Relaxed surfaces of VPd3 (Pm-3m)

Miller indices refer to the conventional cell with roughly a = 3.9 Å. A slab's termination, or an adsorbate's site, needn't be the most stable one. Unless it was free, the lattice is the bulk crystal's, which may come from another functional.

A (111) slab with H added as an adsorbate (1 H, 12 Pd and 4 V atoms, net moment 0.1 μB), relaxed in RPBE with the first 8 atoms held:
17
Lattice="5.5678 0 0 -2.7839 4.8219 0 0 0 21.3791" pbc="T T F"
Pd -1.375 2.421 5.999
Pd 1.375 2.421 5.999
Pd 0 4.802 5.999
V 0 0 6.236
V 0 3.215 8.099
Pd 1.402 0.809 8.321
Pd 4.166 0.809 8.321
Pd 2.784 3.204 8.321
Pd 0.001 1.618 10.573
Pd -1.383 4.011 10.573
Pd 1.382 4.014 10.573
V 2.784 1.607 10.731
V 0 0 12.633
Pd 2.78 0.012 12.907
Pd 1.405 2.408 12.907
Pd 4.167 2.402 12.907
H 2.784 1.607 13.842

A (111) slab with H added as an adsorbate (1 H, 12 Pd and 4 V atoms), relaxed in RPBE with the first 8 atoms held:
17
Lattice="5.5678 0 0 -2.7839 4.8219 0 0 0 21.3791" pbc="T T F"
Pd -1.375 2.421 5.999
Pd 1.375 2.421 5.999
Pd 0 4.802 5.999
V 0 0 6.236
V 0 3.215 8.099
Pd 1.402 0.809 8.321
Pd 4.166 0.809 8.321
Pd 2.784 3.204 8.321
Pd 0.03 1.635 10.552
Pd -1.353 4.03 10.552
Pd 1.419 4.034 10.6
V 2.819 1.627 10.732
V 0.047 0.027 12.676
Pd -1.381 2.417 12.844
Pd 2.822 0.02 12.887
Pd 1.428 2.433 12.887
H 1.584 0.915 13.829

A (111) slab with H added as an adsorbate (1 H, 12 Pd and 4 V atoms, net moment 0.2 μB), relaxed in RPBE with the first 8 atoms held:
17
Lattice="5.5678 0 0 -2.7839 4.8219 0 0 0 21.3791" pbc="T T F"
Pd -1.375 2.421 5.999
Pd 1.375 2.421 5.999
Pd 0 4.802 5.999
V 0 0 6.236
V 0 3.215 8.099
Pd 1.402 0.809 8.321
Pd 4.166 0.809 8.321
Pd 2.784 3.204 8.321
Pd 0 1.603 10.565
Pd -1.385 4.002 10.566
Pd 1.385 4.002 10.566
V 2.784 1.594 10.739
V 2.784 4.806 12.678
Pd 2.784 0.031 12.843
Pd 1.412 2.422 12.905
Pd 4.156 2.422 12.905
H 0 1.615 13.775

A (111) slab (12 Pd and 4 V atoms), relaxed in RPBE with the first 8 atoms held:
16
Lattice="5.5678 0 0 -2.7839 4.8219 0 0 0 21.3791" pbc="T T F"
Pd -1.375 2.421 5.999
Pd 1.375 2.421 5.999
Pd 0 4.802 5.999
V 0 0 6.236
V 0 3.215 8.099
Pd 1.402 0.809 8.321
Pd 4.166 0.809 8.321
Pd 2.784 3.204 8.321
Pd 0 1.617 10.565
Pd -1.384 4.013 10.565
Pd 1.383 4.014 10.565
V 2.784 1.607 10.786
V 0 0 12.652
Pd 2.783 0.021 12.884
Pd 1.411 2.401 12.884
Pd 4.158 2.4 12.884

A (111) slab with N added as an adsorbate (1 N, 12 Pd and 4 V atoms, net moment 1.8 μB), relaxed in RPBE with the first 8 atoms held:
17
Lattice="5.5678 0 0 -2.7839 4.8219 0 0 0 21.3791" pbc="T T F"
Pd -1.375 2.421 5.999
Pd 1.375 2.421 5.999
Pd 0 4.802 5.999
V 0 0 6.236
V 0 3.215 8.099
Pd 1.402 0.809 8.321
Pd 4.166 0.809 8.321
Pd 2.784 3.204 8.321
Pd 0.01 1.607 10.555
Pd -1.387 4.028 10.555
Pd 1.361 4.001 10.566
V 2.843 1.641 10.731
V 0.056 0.032 12.734
Pd -1.33 2.447 12.823
Pd 2.911 0.05 12.906
Pd 1.498 2.496 12.906
N 1.111 0.642 13.893

A (111) slab with N added as an adsorbate (1 N, 12 Pd and 4 V atoms, net moment 1.8 μB), relaxed in RPBE with the first 8 atoms held:
17
Lattice="5.5678 0 0 -2.7839 4.8219 0 0 0 21.3791" pbc="T T F"
Pd -1.375 2.421 5.999
Pd 1.375 2.421 5.999
Pd 0 4.802 5.999
V 0 0 6.236
V 0 3.215 8.099
Pd 1.402 0.809 8.321
Pd 4.166 0.809 8.321
Pd 2.784 3.204 8.321
Pd 0 1.59 10.568
Pd -1.38 3.995 10.562
Pd 1.38 3.995 10.562
V 2.784 1.642 10.715
V 2.784 4.791 12.696
Pd 2.784 0.111 12.813
Pd -1.419 2.518 12.922
Pd 1.419 2.518 12.922
N 0 1.229 13.832
